Relaxed surfaces of YNi2 (P6/mmm)

Miller indices refer to the conventional cell with roughly a = 3.9 Å, c = 3.7 Å. A slab's termination, or an adsorbate's site, needn't be the most stable one. Unless it was free, the lattice is the bulk crystal's, which may come from another functional.

A (10-11) slab (10 Ni and 5 Y atoms), relaxed in LDA:
15
Lattice="3.8876 0 0 1.9438 4.9815 0 0 0 26.0528" pbc="T T F"
Ni 3.888 0.261 7.871
Y 1.944 2.275 8.134
Ni 3.888 4.379 8.51
Ni 3.888 2.815 10.111
Y 1.944 4.96 10.525
Ni 1.944 2.089 10.964
Ni 1.944 0.593 12.619
Y 3.888 2.706 13.026
Ni 1.944 4.82 13.434
Ni 1.944 3.323 15.089
Y 1.944 0.452 15.528
Ni 3.888 2.597 15.942
Ni 3.888 1.033 17.543
Y 1.944 3.137 17.919
Ni 1.944 0.17 18.182

A (0001) slab (8 Ni and 4 Y atoms), relaxed in LDA with the first 6 atoms held:
12
Lattice="3.8876 0 0 -1.9438 3.3667 0 0 0 28.1505" pbc="T T F"
Ni 1.944 1.122 11.322
Ni 0 2.244 11.322
Y 0 0 13.157
Ni 1.944 1.122 14.993
Ni 0 2.244 14.993
Y 0 0 16.829
Ni 1.944 1.122 7.717
Ni 0 2.244 7.717
Y 0 0 9.406
Ni 1.944 1.122 18.768
Ni 0 2.244 18.768
Y 0 0 20.337

A (11-22) slab (16 Ni and 8 Y atoms), relaxed in LDA:
24
Lattice="5.3473 0 0 0 6.7335 0 0 0 24.6425" pbc="T T F"
Y 3.959 3.367 7.797
Ni 1.368 2.264 7.898
Ni 1.368 4.47 7.898
Y 2.485 0 8.985
Ni 5.138 1.111 8.984
Ni 5.138 5.623 8.984
Ni 3.742 2.239 10.322
Y 1.086 3.367 10.317
Ni 3.742 4.494 10.322
Y 5.031 0 11.625
Ni 2.35 1.114 11.651
Ni 2.35 5.619 11.651
Ni 0.973 2.253 12.992
Y 3.64 3.367 13.017
Ni 0.973 4.481 12.992
Y 2.238 0 14.325
Ni 4.929 1.127 14.32
Ni 4.929 5.606 14.32
Ni 3.533 2.256 15.659
Y 0.839 3.367 15.658
Ni 3.533 4.477 15.659
Ni 1.956 1.103 16.744
Ni 1.956 5.63 16.744
Y 4.712 0 16.846

A (10-12) slab (28 Ni and 14 Y atoms), relaxed in LDA:
42
Lattice="3.8876 0 0 0 15.3388 0 0 0 26.5822" pbc="T T F"
Y 0 0.16 7.855
Ni 0 2.902 8.444
Ni 0 10.531 8.41
Ni 1.944 1.838 8.769
Ni 1.944 9.538 8.813
Y 1.944 4.704 9.303
Y 1.944 12.246 9.377
Ni 1.944 15.137 9.722
Ni 1.944 7.537 9.811
Ni 0 6.558 10.281
Ni 0 14.161 10.278
Y 0 9.427 10.837
Y 0 1.743 10.876
Ni 0 4.59 11.356
Ni 0 12.265 11.482
Ni 1.944 3.62 11.946
Ni 1.944 11.293 12.033
Y 1.944 6.5 12.403
Y 1.944 14.12 12.502
Ni 1.944 1.656 13.027
Ni 1.944 9.311 13.035
Ni 0 8.345 13.548
Ni 0 0.661 13.555
Y 0 3.536 14.08
Y 0 11.156 14.179
Ni 0 6.363 14.549
Ni 0 14.036 14.636
Ni 1.944 5.391 15.1
Ni 1.944 13.066 15.226
Y 1.944 0.574 15.706
Y 1.944 8.229 15.745
Ni 1.944 3.495 16.305
Ni 1.944 11.098 16.301
Ni 0 10.119 16.772
Ni 0 2.519 16.86
Y 0 5.41 17.205
Y 0 12.952 17.279
Ni 0 0.48 17.813
Ni 0 8.118 17.77
Ni 1.944 14.754 18.138
Ni 1.944 7.125 18.172
Y 1.944 2.157 18.727
